Relaxed structures from a DFT study of the C11b MoSi2(110) / 11.3 N atoms per nm² / C11b MoSi2(110) junction

They can include metastable forms and reference structures, such as a clean host or a free molecule. Learned potentials proposed many of the starting structures, and made any amorphous part.

The stack (Mo43N8Si86), relaxed in r2SCAN under constraints:
137
Lattice="9.0348 0 0 4.4961 7.8366 0 0 0 38" pbc="T T F"
Si 1.114 0.645 6.5
Si 5.632 0.645 6.5
Mo 3.383 1.959 6.5
Mo 7.9 1.959 6.5
Si 5.651 3.273 6.5
Si 10.169 3.273 6.5
Si 3.362 4.564 6.5
Si 7.88 4.564 6.5
Mo 5.631 5.877 6.5
Mo 10.148 5.877 6.5
Si 7.899 7.191 6.5
Si 12.417 7.191 6.5
Mo 0 0 8.764
Mo 4.517 0 8.764
Si 2.268 1.314 8.764
Si 6.786 1.314 8.764
Si 4.497 2.604 8.764
Si 9.014 2.604 8.764
Mo 2.248 3.918 8.764
Mo 6.765 3.918 8.764
Si 4.517 5.232 8.764
Si 9.034 5.232 8.764
Si 6.745 6.523 8.764
Si 11.262 6.523 8.764
Si 1.119 0.641 11.022
Si 5.629 0.644 11.039
Mo 3.383 1.961 11.004
Mo 7.897 1.955 11.022
Si 5.646 3.271 11.032
Si 10.167 3.273 11.028
Si 3.375 4.57 11.025
Si 7.878 4.567 11.031
Mo 5.631 5.878 11.023
Mo 10.147 5.876 11.004
Si 12.415 7.188 11.033
Si 7.896 7.188 11.062
Mo 2.259 3.925 13.237
Si 2.272 1.307 13.265
Si 6.756 1.302 13.326
Si 4.498 2.593 13.288
Si 9.024 2.606 13.276
Mo 6.759 3.914 13.29
Si 4.51 5.229 13.344
Si 9.027 5.237 13.286
Si 11.254 6.532 13.262
Mo 4.497 7.833 13.295
Mo 8.993 7.832 13.274
Si 6.75 6.523 13.377
Si 10.225 3.307 15.428
Si 12.35 7.129 15.449
Si 1.189 0.726 15.477
Mo 3.372 1.99 15.473
Mo 7.986 1.977 15.494
Si 5.583 3.245 15.508
Si 7.914 4.541 15.507
Mo 10.124 5.848 15.457
Mo 5.627 5.854 15.625
Si 3.342 4.565 15.689
Si 7.997 7.18 15.759
Si 5.687 0.623 15.852
Si 8.813 0.4 17.449
N 5.81 1.168 17.646
N 8.414 2.125 17.704
Mo 6.737 3.33 17.701
Mo 2.13 0.293 17.835
Si 4.268 2.025 17.792
Si 9.712 5.228 17.873
Si 6.845 5.848 17.923
Si 10.015 2.388 18.444
N 8.075 4.763 18.448
N 4.898 3.495 18.533
Mo 4.564 5.483 18.537
N 12.348 7.207 18.458
N 10.641 3.951 18.586
Si 10.791 7.821 18.782
N 9.699 6.55 19.093
N 3.483 1.277 19.151
Si 7.953 4.737 20.314
Si 1.158 0.892 20.479
Si 5.796 6.135 20.538
Mo 8.024 7.439 20.521
Si 3.389 2.314 20.607
Si 7.96 2.253 20.726
Mo 5.653 3.524 20.658
Si 10.256 6.008 20.717
Mo 12.484 7.442 20.728
Mo 10.203 3.517 20.789
Si 3.407 4.821 20.752
Si 5.732 1.034 20.867
Si 6.867 6.805 22.815
Si 4.55 0.232 22.897
Si 9.124 0.257 22.898
Mo 2.331 1.557 22.894
Si 4.604 2.875 22.902
Si 9.088 2.875 22.935
Si 6.843 4.2 22.888
Si 11.341 4.158 22.946
Mo 4.587 5.488 22.899
Mo 9.099 5.499 22.936
Si 11.36 6.804 22.933
Mo 6.854 1.57 22.962
Si 1.22 0.919 25.164
Si 5.724 0.918 25.186
Si 3.443 2.209 25.157
Si 7.974 2.218 25.202
Mo 5.716 3.53 25.174
Mo 10.235 3.524 25.188
Si 3.471 4.843 25.17
Si 7.977 4.844 25.171
Si 5.705 6.139 25.165
Si 10.205 6.13 25.162
Mo 7.957 7.448 25.184
Mo 12.486 7.447 25.183
Si 4.58 0.254 27.438
Si 9.098 0.254 27.438
Mo 2.332 1.568 27.438
Mo 6.849 1.568 27.438
Si 4.6 2.882 27.438
Si 9.117 2.882 27.438
Si 6.829 4.172 27.438
Si 11.346 4.172 27.438
Mo 4.58 5.486 27.438
Mo 9.097 5.486 27.438
Si 6.848 6.8 27.438
Si 11.365 6.8 27.438
Si 1.217 0.923 29.702
Si 5.735 0.923 29.702
Si 3.446 2.213 29.702
Si 7.963 2.213 29.702
Mo 5.714 3.527 29.702
Mo 10.232 3.527 29.702
Si 3.465 4.841 29.702
Si 7.983 4.841 29.702
Si 5.694 6.132 29.702
Si 10.211 6.132 29.702
Mo 7.962 7.445 29.702
Mo 12.48 7.445 29.702

The stack (Mo43N8Si86), relaxed in r2SCAN under constraints:
137
Lattice="9.0348 0 0 4.4961 7.8366 0 0 0 38" pbc="T T F"
Si 1.114 0.645 6.5
Si 5.632 0.645 6.5
Mo 3.383 1.959 6.5
Mo 7.9 1.959 6.5
Si 5.651 3.273 6.5
Si 10.169 3.273 6.5
Si 3.362 4.564 6.5
Si 7.88 4.564 6.5
Mo 5.631 5.877 6.5
Mo 10.148 5.877 6.5
Si 7.899 7.191 6.5
Si 12.417 7.191 6.5
Mo 0 0 8.764
Mo 4.517 0 8.764
Si 2.268 1.314 8.764
Si 6.786 1.314 8.764
Si 4.497 2.604 8.764
Si 9.014 2.604 8.764
Mo 2.248 3.918 8.764
Mo 6.765 3.918 8.764
Si 4.517 5.232 8.764
Si 9.034 5.232 8.764
Si 6.745 6.523 8.764
Si 11.262 6.523 8.764
Si 1.12 0.642 11.015
Si 5.627 0.644 11.036
Mo 3.383 1.96 11.01
Mo 7.898 1.955 11.021
Si 5.648 3.272 11.028
Si 10.168 3.276 11.031
Si 3.374 4.57 11.025
Si 7.878 4.568 11.032
Mo 5.632 5.877 11.028
Mo 10.145 5.879 11.01
Si 12.415 7.187 11.03
Si 7.896 7.188 11.056
Mo 11.281 3.937 13.246
Si 2.265 1.303 13.263
Si 6.766 1.306 13.303
Si 4.494 2.602 13.279
Si 9.029 2.608 13.272
Mo 6.765 3.914 13.289
Si 9.028 5.24 13.293
Si 11.25 6.52 13.264
Mo 4.499 7.827 13.286
Mo 9.004 7.823 13.293
Si 4.508 5.222 13.355
Si 6.752 6.518 13.37
Mo 3.354 1.984 15.441
Si 10.229 3.304 15.433
Si 12.387 7.121 15.411
Si 1.178 0.714 15.481
Mo 7.987 1.961 15.475
Si 5.561 3.267 15.503
Si 7.906 4.517 15.52
Mo 5.635 5.833 15.61
Mo 10.147 5.882 15.572
Si 5.641 0.73 15.682
Si 3.364 4.548 15.801
Si 7.952 7.144 15.76
Si 8.775 0.286 17.46
N 5.778 1.036 17.537
N 8.385 2.008 17.693
Mo 6.708 3.197 17.69
Mo 2.099 0.183 17.796
Si 4.252 1.872 17.762
Si 10.654 7.215 17.836
Si 9.621 5.006 17.894
Si 6.806 5.744 17.995
Si 9.99 2.237 18.434
N 12.279 7.078 18.425
N 4.868 3.345 18.502
N 8.012 4.602 18.462
Mo 4.523 5.341 18.5
N 10.623 3.796 18.561
N 9.677 6.409 19.019
N 3.486 1.127 19.126
Si 7.939 4.584 20.347
Si 1.133 0.751 20.452
Si 5.765 5.969 20.518
Mo 7.992 7.289 20.458
Si 3.383 2.163 20.575
Mo 5.635 3.355 20.61
Si 10.262 5.945 20.631
Si 7.921 2.079 20.654
Si 3.382 4.675 20.718
Mo 12.468 7.284 20.658
Si 5.786 0.815 20.755
Mo 10.19 3.381 20.751
Si 0.069 0.109 22.838
Si 4.539 0.099 22.822
Mo 2.313 1.409 22.842
Si 4.592 2.718 22.845
Si 6.821 4.047 22.845
Si 6.85 6.662 22.77
Mo 6.836 1.43 22.921
Si 9.066 2.729 22.879
Si 11.324 4.015 22.898
Mo 4.575 5.338 22.853
Mo 9.078 5.359 22.866
Si 11.353 6.665 22.867
Si 1.201 0.773 25.109
Si 5.707 0.771 25.125
Si 3.427 2.064 25.103
Si 7.954 2.071 25.14
Mo 5.697 3.387 25.129
Mo 10.217 3.38 25.135
Si 3.453 4.696 25.116
Si 7.963 4.701 25.111
Si 5.689 5.993 25.111
Si 10.189 5.986 25.102
Mo 7.942 7.303 25.129
Mo 12.469 7.297 25.132
Si 4.564 0.109 27.383
Si 9.081 0.109 27.383
Mo 2.315 1.423 27.383
Mo 6.832 1.423 27.383
Si 4.583 2.737 27.383
Si 9.101 2.737 27.383
Si 6.812 4.027 27.383
Si 11.329 4.027 27.383
Mo 4.563 5.341 27.383
Mo 9.08 5.341 27.383
Si 6.831 6.655 27.383
Si 11.349 6.655 27.383
Si 1.201 0.777 29.647
Si 5.718 0.777 29.647
Si 3.429 2.068 29.647
Si 7.946 2.068 29.647
Mo 5.698 3.382 29.647
Mo 10.215 3.382 29.647
Si 3.449 4.696 29.647
Si 7.966 4.696 29.647
Si 5.677 5.986 29.647
Si 10.195 5.986 29.647
Mo 7.946 7.3 29.647
Mo 12.463 7.3 29.647

The stack (Mo39N8Si78), relaxed in r2SCAN under constraints:
125
Lattice="9.0348 0 0 4.4961 7.8366 0 0 0 38" pbc="T T F"
Si 1.114 0.645 6.5
Si 5.632 0.645 6.5
Mo 3.383 1.959 6.5
Mo 7.9 1.959 6.5
Si 5.651 3.273 6.5
Si 10.169 3.273 6.5
Si 3.362 4.564 6.5
Si 7.88 4.564 6.5
Mo 5.631 5.877 6.5
Mo 10.148 5.877 6.5
Si 7.899 7.191 6.5
Si 12.417 7.191 6.5
Mo 0 0 8.764
Mo 4.517 0 8.764
Si 2.268 1.314 8.764
Si 6.786 1.314 8.764
Si 4.497 2.604 8.764
Si 9.014 2.604 8.764
Mo 2.248 3.918 8.764
Mo 6.765 3.918 8.764
Si 4.517 5.232 8.764
Si 9.034 5.232 8.764
Si 6.745 6.523 8.764
Si 11.262 6.523 8.764
Si 1.12 0.657 11.043
Mo 3.382 1.964 11.014
Mo 7.901 1.966 11.015
Si 5.643 3.277 11.028
Si 10.167 3.264 11.033
Si 7.889 4.573 11.027
Mo 5.643 5.88 10.988
Mo 10.162 5.88 11.018
Si 7.897 7.194 11.023
Si 5.627 0.641 11.061
Si 3.387 4.58 11.056
Si 12.418 7.188 11.055
Mo 9.018 0.039 13.242
Si 4.464 2.636 13.235
Si 9.053 2.639 13.246
Mo 6.798 3.892 13.241
Mo 11.251 3.917 13.232
Si 6.717 6.53 13.174
Mo 4.529 0.001 13.272
Si 6.721 1.284 13.293
Si 9.03 5.245 13.27
Si 2.259 1.241 13.379
Si 11.318 6.53 13.354
Si 4.537 5.228 13.536
N 4.492 5.16 15.325
Mo 7.985 1.853 15.373
N 6.985 3.84 15.426
N 11.099 3.969 15.355
Si 7.795 5.392 15.423
N 8.996 0.032 15.519
Mo 10.164 5.8 15.538
Si 5.639 0.893 15.602
Mo 2.935 2.289 15.555
Si 1.655 0.199 15.894
Si 12.559 6.438 15.944
Si 5.424 3.977 16.031
Si 9.564 3.46 16.14
N 4.815 2.348 16.232
N 6.87 6.558 16.22
N 9.814 7.453 16.795
N 5.621 4.423 17.702
Si 6.976 1.226 17.932
Si 9.06 5.097 18.086
Si 2.277 1.2 18.214
Mo 11.299 6.43 18.285
Si 8.941 7.798 18.312
Mo 4.519 2.509 18.421
Si 2.306 3.812 18.417
Mo 6.75 6.454 18.388
Si 4.538 7.835 18.445
Mo 9.099 2.527 18.454
Si 6.904 3.576 18.611
Si 4.408 5.37 18.564
Mo 5.651 0.511 20.616
Si 3.398 1.832 20.605
Si 7.929 1.833 20.623
Si 10.179 3.163 20.647
Si 10.164 5.775 20.561
Si 7.901 7.048 20.587
Si 12.383 7.087 20.623
Mo 1.15 0.544 20.652
Si 5.622 3.112 20.662
Mo 3.397 4.472 20.657
Mo 7.896 4.456 20.661
Si 5.671 5.781 20.667
Si 2.27 1.183 22.901
Si 6.774 1.179 22.89
Mo 4.527 2.498 22.903
Mo 9.047 2.498 22.899
Si 2.275 3.81 22.904
Si 6.802 3.811 22.884
Si 4.513 5.107 22.907
Si 9.036 5.112 22.905
Mo 6.783 6.419 22.911
Mo 11.297 6.411 22.896
Si 4.529 7.731 22.884
Si 9.049 7.727 22.853
Mo 1.149 0.538 25.157
Mo 5.667 0.538 25.157
Si 3.418 1.852 25.157
Si 7.935 1.852 25.157
Si 5.646 3.143 25.157
Si 10.164 3.143 25.157
Mo 3.397 4.457 25.157
Mo 7.915 4.457 25.157
Si 5.666 5.771 25.157
Si 10.183 5.771 25.157
Si 7.894 7.061 25.157
Si 12.412 7.061 25.157
Si 2.263 1.184 27.421
Si 6.781 1.184 27.421
Mo 4.532 2.498 27.421
Mo 9.049 2.498 27.421
Si 2.283 3.811 27.421
Si 6.8 3.811 27.421
Si 4.512 5.102 27.421
Si 9.029 5.102 27.421
Mo 6.78 6.416 27.421
Mo 11.297 6.416 27.421
Si 4.531 7.73 27.421
Si 9.048 7.73 27.421

The stack (Mo39N8Si78), relaxed in r2SCAN under constraints:
125
Lattice="9.0348 0 0 4.4961 7.8366 0 0 0 38" pbc="T T F"
Si 1.114 0.645 6.5
Si 5.632 0.645 6.5
Mo 3.383 1.959 6.5
Mo 7.9 1.959 6.5
Si 5.651 3.273 6.5
Si 10.169 3.273 6.5
Si 3.362 4.564 6.5
Si 7.88 4.564 6.5
Mo 5.631 5.877 6.5
Mo 10.148 5.877 6.5
Si 7.899 7.191 6.5
Si 12.417 7.191 6.5
Mo 0 0 8.764
Mo 4.517 0 8.764
Si 2.268 1.314 8.764
Si 6.786 1.314 8.764
Si 4.497 2.604 8.764
Si 9.014 2.604 8.764
Mo 2.248 3.918 8.764
Mo 6.765 3.918 8.764
Si 4.517 5.232 8.764
Si 9.034 5.232 8.764
Si 6.745 6.523 8.764
Si 11.262 6.523 8.764
Si 5.643 0.656 11.046
Mo 3.387 1.961 11.013
Mo 7.907 1.959 11.001
Si 5.639 3.262 11.024
Si 3.365 4.566 11.021
Si 7.883 4.556 11.037
Mo 5.627 5.879 10.967
Mo 10.149 5.874 11.039
Si 7.892 7.192 11.013
Si 12.411 7.198 11.038
Si 1.13 0.666 11.064
Si 10.171 3.265 11.092
Mo 6.698 3.942 13.187
Si 4.524 5.245 13.194
Si 6.719 6.53 13.178
Mo 4.506 7.799 13.201
Si 6.809 1.366 13.323
Si 4.45 2.635 13.295
Mo 11.292 3.971 13.306
Si 8.953 5.179 13.313
Si 11.32 6.583 13.322
Mo 9.008 7.806 13.267
Si 9.041 2.609 13.445
Si 2.239 1.334 13.569
N 8.967 2.585 15.232
Si 5.475 0.932 15.372
N 11.053 4.265 15.384
Mo 10.102 6.041 15.426
N 13.336 7.75 15.403
N 2.288 1.203 15.502
Si 6.22 4.845 15.535
Si 7.734 7.535 15.493
Mo 3.327 3.035 16.015
Si 9.659 1.199 16.142
N 4.536 4.995 16.125
Si 12.488 6.437 16.071
N 7.005 6.201 16.209
N 5.135 2.447 16.297
Mo 7.127 2.504 16.27
Si 9.584 3.793 16.32
N 9.198 7.665 16.466
Si 4.662 5.074 17.987
Si 9.241 7.629 18.242
Si 7.042 0.988 18.318
Si 6.941 3.872 18.335
Si 9.278 5.151 18.339
Mo 4.758 2.44 18.366
Mo 9.281 2.367 18.4
Si 2.519 3.748 18.4
Mo 6.953 6.393 18.437
Si 2.508 1.14 18.472
Mo 11.52 6.328 18.481
Si 4.741 7.605 18.481
Mo 5.874 0.48 20.641
Si 3.631 1.791 20.634
Si 8.114 1.786 20.603
Si 5.855 3.087 20.586
Si 10.373 3.076 20.627
Mo 8.11 4.388 20.611
Si 5.845 5.699 20.593
Si 10.381 5.695 20.641
Si 8.101 7.004 20.605
Mo 1.354 0.483 20.679
Mo 3.598 4.377 20.675
Si 12.623 6.985 20.653
Si 2.475 1.125 22.897
Si 6.983 1.121 22.872
Mo 4.74 2.432 22.914
Mo 9.248 2.435 22.912
Si 2.487 3.745 22.874
Si 7.001 3.745 22.866
Si 4.724 5.038 22.891
Si 9.23 5.036 22.884
Mo 6.985 6.348 22.904
Mo 11.496 6.351 22.914
Si 4.729 7.663 22.895
Si 9.249 7.664 22.883
Mo 1.352 0.473 25.155
Mo 5.87 0.473 25.155
Si 3.621 1.787 25.155
Si 8.138 1.787 25.155
Si 5.849 3.078 25.155
Si 10.367 3.078 25.155
Mo 3.6 4.392 25.155
Mo 8.118 4.392 25.155
Si 5.869 5.706 25.155
Si 10.386 5.706 25.155
Si 8.097 6.996 25.155
Si 12.615 6.996 25.155
Si 2.467 1.119 27.419
Si 6.984 1.119 27.419
Mo 4.735 2.433 27.419
Mo 9.253 2.433 27.419
Si 2.486 3.746 27.419
Si 7.004 3.746 27.419
Si 4.715 5.037 27.419
Si 9.232 5.037 27.419
Mo 6.983 6.351 27.419
Mo 11.501 6.351 27.419
Si 4.734 7.665 27.419
Si 9.252 7.665 27.419

The stack (Mo40N8Si80), relaxed in r2SCAN under constraints:
128
Lattice="9.0348 0 0 4.4961 7.8366 0 0 0 38" pbc="T T F"
Si 1.114 0.645 6.5
Si 5.632 0.645 6.5
Mo 3.383 1.959 6.5
Mo 7.9 1.959 6.5
Si 5.651 3.273 6.5
Si 10.169 3.273 6.5
Si 3.362 4.564 6.5
Si 7.88 4.564 6.5
Mo 5.631 5.877 6.5
Mo 10.148 5.877 6.5
Si 7.899 7.191 6.5
Si 12.417 7.191 6.5
Mo 0 0 8.764
Mo 4.517 0 8.764
Si 2.268 1.314 8.764
Si 6.786 1.314 8.764
Si 4.497 2.604 8.764
Si 9.014 2.604 8.764
Mo 2.248 3.918 8.764
Mo 6.765 3.918 8.764
Si 4.517 5.232 8.764
Si 9.034 5.232 8.764
Si 6.745 6.523 8.764
Si 11.262 6.523 8.764
Mo 7.908 1.943 11.024
Mo 3.376 1.959 11.031
Si 5.625 3.271 11.016
Si 7.883 4.574 10.954
Mo 5.632 5.895 10.972
Mo 10.175 5.876 10.997
Si 7.883 7.202 11.028
Si 1.132 0.65 11.112
Si 5.656 0.648 11.064
Si 10.17 3.249 11.061
Si 3.377 4.566 11.091
Si 12.445 7.193 11.066
Mo 6.753 3.982 13.125
Si 8.916 5.315 13.059
Si 4.5 2.653 13.232
Si 8.903 2.674 13.217
Si 11.314 6.487 13.229
Mo 9.037 7.794 13.238
Mo 11.224 3.896 13.324
Si 6.691 6.522 13.257
Mo 4.527 7.836 13.346
Si 2.396 1.206 13.476
Si 6.66 1.391 13.498
Si 4.518 5.215 13.599
Mo 9.963 2.036 15.33
Mo 9.075 4.513 15.313
N 11.023 3.907 15.428
Si 6.249 4.014 15.532
N 4.639 5.028 15.459
N 8.826 0.088 15.596
Si 7.381 1.104 15.737
Si 9.078 7.637 15.819
Si 3.332 4.274 16.388
Si 4.61 6.499 16.463
N 6.132 0.282 16.653
N 9.174 6.019 16.732
Si 2.948 1.407 16.762
Si 8.488 2.73 17.229
N 3.867 2.882 17.257
N 12.222 5.772 17.337
N 5.95 6.442 17.496
Mo 5.953 2.546 17.596
Mo 7.287 5.049 17.596
Si 10.611 6.617 17.641
Si 3.524 5.472 19.329
Mo 3.659 2.766 19.548
Si 1.353 1.48 19.601
Si 5.891 4.115 19.58
Mo 5.931 6.72 19.604
Si 3.758 0.155 19.669
Si 6 1.337 19.738
Mo 8.187 2.773 19.696
Si 10.486 4.099 19.739
Si 8.231 0.143 19.786
Si 8.277 5.425 19.796
Mo 10.451 6.684 19.997
Si 2.553 2.127 21.891
Si 7.059 2.138 21.93
Si 4.758 3.421 21.862
Si 9.307 3.415 21.938
Mo 7.027 4.731 21.932
Si 4.799 6.039 21.874
Si 7.035 7.351 21.911
Mo 4.784 0.847 21.975
Mo 9.339 0.819 21.973
Mo 11.575 4.694 21.996
Si 9.289 6.028 22.048
Si 11.605 7.338 22.032
Si 3.681 0.169 24.209
Si 8.218 0.173 24.222
Si 1.416 1.464 24.212
Si 5.921 1.467 24.211
Mo 3.675 2.769 24.235
Mo 8.185 2.776 24.227
Si 5.925 4.082 24.193
Si 10.461 4.078 24.198
Si 3.662 5.375 24.211
Si 8.154 5.372 24.225
Mo 5.918 6.686 24.22
Mo 10.436 6.696 24.246
Mo 4.806 0.813 26.48
Mo 9.323 0.813 26.48
Si 2.557 2.127 26.48
Si 7.074 2.127 26.48
Si 4.785 3.418 26.48
Si 9.303 3.418 26.48
Mo 7.054 4.732 26.48
Mo 11.571 4.732 26.48
Si 4.805 6.045 26.48
Si 9.322 6.045 26.48
Si 7.033 7.336 26.48
Si 11.551 7.336 26.48
Si 3.692 0.168 28.744
Si 8.209 0.168 28.744
Si 1.403 1.459 28.744
Si 5.92 1.459 28.744
Mo 3.671 2.772 28.744
Mo 8.188 2.772 28.744
Si 5.94 4.086 28.744
Si 10.457 4.086 28.744
Si 3.651 5.377 28.744
Si 8.168 5.377 28.744
Mo 5.919 6.691 28.744
Mo 10.437 6.691 28.744

The stack (Mo43N8Si86), relaxed in r2SCAN under constraints:
137
Lattice="9.0348 0 0 4.4961 7.8366 0 0 0 38" pbc="T T F"
Si 1.114 0.645 6.5
Si 5.632 0.645 6.5
Mo 3.383 1.959 6.5
Mo 7.9 1.959 6.5
Si 5.651 3.273 6.5
Si 10.169 3.273 6.5
Si 3.362 4.564 6.5
Si 7.88 4.564 6.5
Mo 5.631 5.877 6.5
Mo 10.148 5.877 6.5
Si 7.899 7.191 6.5
Si 12.417 7.191 6.5
Mo 0 0 8.764
Mo 4.517 0 8.764
Si 2.268 1.314 8.764
Si 6.786 1.314 8.764
Si 4.497 2.604 8.764
Si 9.014 2.604 8.764
Mo 2.248 3.918 8.764
Mo 6.765 3.918 8.764
Si 4.517 5.232 8.764
Si 9.034 5.232 8.764
Si 6.745 6.523 8.764
Si 11.262 6.523 8.764
Si 1.122 0.644 11.011
Si 5.625 0.645 11.029
Mo 3.384 1.96 11.019
Mo 7.897 1.955 11.018
Si 5.646 3.272 11.039
Si 10.169 3.276 11.028
Si 3.377 4.57 11.021
Si 7.876 4.565 11.028
Mo 5.632 5.877 11.028
Mo 10.144 5.879 11.016
Si 12.414 7.185 11.022
Si 7.895 7.19 11.057
Si 2.267 1.311 13.279
Si 6.757 1.303 13.287
Si 4.489 2.606 13.312
Si 9.025 2.605 13.256
Mo 6.758 3.915 13.293
Mo 11.284 3.929 13.258
Si 9.019 5.239 13.285
Si 11.255 6.524 13.259
Mo 4.496 7.818 13.268
Mo 8.993 7.833 13.309
Si 4.515 5.22 13.363
Si 6.746 6.515 13.354
Si 1.161 0.615 15.45
Mo 7.982 1.961 15.42
Si 10.184 3.367 15.388
Si 12.392 7.139 15.416
Mo 3.328 2 15.544
Si 5.595 3.26 15.535
Mo 10.152 5.91 15.53
Si 7.912 4.556 15.584
Mo 5.642 5.819 15.62
Si 5.662 0.722 15.711
Si 7.946 7.152 15.688
Si 3.382 4.58 15.789
Si 8.78 0.232 17.548
N 8.426 1.973 17.544
N 5.814 0.938 17.556
Si 10.167 2.356 17.64
Mo 6.956 3.402 17.67
Mo 2.16 0.212 17.778
Si 4.395 1.888 17.815
Si 9.324 4.949 17.772
Si 10.59 7.094 17.805
Si 6.809 5.766 18.304
N 12.216 6.983 18.432
Mo 4.515 5.268 18.546
N 4.983 3.364 18.55
N 10.283 3.764 18.569
N 9.49 6.312 18.955
N 3.476 1.169 19.126
N 7.593 3.268 19.827
Si 1.038 0.709 20.232
Mo 7.858 7.211 20.402
Si 3.222 2.145 20.593
Si 10.14 5.875 20.561
Si 5.526 5.986 20.635
Si 7.924 1.822 20.744
Mo 10.037 3.322 20.673
Mo 5.474 3.353 20.723
Si 3.247 4.595 20.669
Mo 12.306 7.216 20.659
Si 5.627 0.764 20.761
Si 7.666 4.737 20.788
Si 4.399 0.054 22.849
Mo 2.171 1.354 22.849
Si 6.686 6.624 22.844
Si 8.959 0.048 22.851
Mo 6.694 1.365 22.934
Si 4.42 2.655 22.878
Si 8.943 2.655 22.883
Si 6.647 3.972 22.94
Si 11.16 3.966 22.87
Mo 4.401 5.291 22.876
Mo 8.911 5.297 22.853
Si 11.193 6.604 22.884
Si 1.049 0.719 25.139
Si 3.267 2.006 25.119
Mo 10.06 3.328 25.138
Si 3.291 4.636 25.145
Si 7.814 4.646 25.144
Si 5.524 5.935 25.146
Mo 7.792 7.24 25.139
Mo 12.312 7.242 25.142
Si 5.555 0.716 25.158
Si 7.801 2.012 25.166
Mo 5.539 3.327 25.151
Si 10.042 5.93 25.153
Si 4.408 0.052 27.407
Si 8.926 0.052 27.407
Mo 2.159 1.365 27.407
Mo 6.677 1.365 27.407
Si 4.428 2.679 27.407
Si 8.945 2.679 27.407
Si 6.656 3.97 27.407
Si 11.174 3.97 27.407
Mo 4.407 5.284 27.407
Mo 8.925 5.284 27.407
Si 6.676 6.597 27.407
Si 11.193 6.597 27.407
Si 1.045 0.72 29.671
Si 5.562 0.72 29.671
Si 3.273 2.011 29.671
Si 7.791 2.011 29.671
Mo 5.542 3.325 29.671
Mo 10.059 3.325 29.671
Si 3.293 4.638 29.671
Si 7.81 4.638 29.671
Si 5.522 5.929 29.671
Si 10.039 5.929 29.671
Mo 7.79 7.243 29.671
Mo 12.307 7.243 29.671

The stack (Mo39N8Si78), relaxed in r2SCAN under constraints:
125
Lattice="9.0348 0 0 4.4961 7.8366 0 0 0 38" pbc="T T F"
Si 1.114 0.645 6.5
Si 5.632 0.645 6.5
Mo 3.383 1.959 6.5
Mo 7.9 1.959 6.5
Si 5.651 3.273 6.5
Si 10.169 3.273 6.5
Si 3.362 4.564 6.5
Si 7.88 4.564 6.5
Mo 5.631 5.877 6.5
Mo 10.148 5.877 6.5
Si 7.899 7.191 6.5
Si 12.417 7.191 6.5
Mo 0 0 8.764
Mo 4.517 0 8.764
Si 2.268 1.314 8.764
Si 6.786 1.314 8.764
Si 4.497 2.604 8.764
Si 9.014 2.604 8.764
Mo 2.248 3.918 8.764
Mo 6.765 3.918 8.764
Si 4.517 5.232 8.764
Si 9.034 5.232 8.764
Si 6.745 6.523 8.764
Si 11.262 6.523 8.764
Si 1.1 0.646 11.024
Mo 3.374 1.967 11.006
Mo 7.904 1.966 11.03
Si 5.662 3.284 11.005
Si 3.381 4.581 11.048
Si 7.892 4.57 11.037
Mo 5.64 5.877 10.996
Mo 10.163 5.873 11.029
Si 7.894 7.181 11.014
Si 5.639 0.642 11.056
Si 10.156 3.269 11.051
Si 12.424 7.189 11.077
Si 4.522 2.641 13.134
Mo 4.532 0 13.23
Si 2.275 1.263 13.211
Mo 6.778 3.895 13.248
Mo 11.256 3.9 13.233
Si 6.724 6.532 13.193
Mo 9.033 0.048 13.283
Si 6.733 1.271 13.335
Si 9.035 2.624 13.33
Si 9.028 5.232 13.287
Si 11.31 6.536 13.374
Si 4.507 5.216 13.493
Si 2.889 2.348 15.297
N 4.439 5.208 15.273
Si 7.739 5.407 15.412
Si 5.467 0.959 15.549
Mo 7.837 1.868 15.513
N 11.048 3.813 15.501
N 6.854 3.878 15.451
N 9.085 0.146 15.631
Mo 10.131 5.809 15.558
Si 12.51 6.512 15.793
Si 1.752 0.314 16.035
Si 5.268 3.985 16.03
N 4.449 2.411 16.105
Si 9.441 3.539 16.142
N 6.915 6.639 16.211
N 9.74 7.53 16.805
N 5.443 4.433 17.701
Mo 8.85 0.141 17.785
Si 6.687 1.355 17.918
Si 8.93 5.147 18.144
Mo 11.153 6.521 18.245
Si 4.331 0.006 18.316
Si 2.156 1.226 18.394
Si 11.216 3.901 18.417
Mo 6.678 6.465 18.409
Mo 4.397 2.558 18.468
Mo 8.951 2.623 18.45
Si 6.765 3.685 18.618
Si 4.337 5.523 18.591
Mo 1.019 0.604 20.611
Mo 5.512 0.576 20.633
Si 3.269 1.915 20.638
Si 7.797 1.883 20.629
Si 10.05 3.237 20.644
Si 10.041 5.844 20.578
Si 7.781 7.105 20.601
Si 12.277 7.176 20.55
Si 5.512 3.176 20.674
Mo 3.275 4.54 20.653
Mo 7.773 4.52 20.678
Si 5.549 5.847 20.673
Si 2.129 1.248 22.884
Si 6.647 1.243 22.889
Mo 4.397 2.568 22.909
Mo 8.92 2.559 22.898
Si 6.672 3.877 22.895
Si 11.182 3.879 22.904
Si 4.38 5.179 22.903
Si 8.908 5.179 22.908
Mo 6.648 6.492 22.909
Mo 11.168 6.48 22.894
Si 8.918 7.796 22.862
Si 13.428 7.797 22.879
Mo 1.018 0.608 25.158
Mo 5.535 0.608 25.158
Si 3.287 1.921 25.158
Si 7.804 1.921 25.158
Si 5.515 3.212 25.158
Si 10.032 3.212 25.158
Mo 3.266 4.526 25.158
Mo 7.784 4.526 25.158
Si 5.535 5.84 25.158
Si 10.052 5.84 25.158
Si 7.763 7.13 25.158
Si 12.281 7.13 25.158
Si 2.132 1.253 27.422
Si 6.65 1.253 27.422
Mo 4.401 2.567 27.422
Mo 8.918 2.567 27.422
Si 6.669 3.881 27.422
Si 11.187 3.881 27.422
Si 4.38 5.171 27.422
Si 8.898 5.171 27.422
Mo 6.649 6.485 27.422
Mo 11.166 6.485 27.422
Si 8.917 7.799 27.422
Si 13.435 7.799 27.422
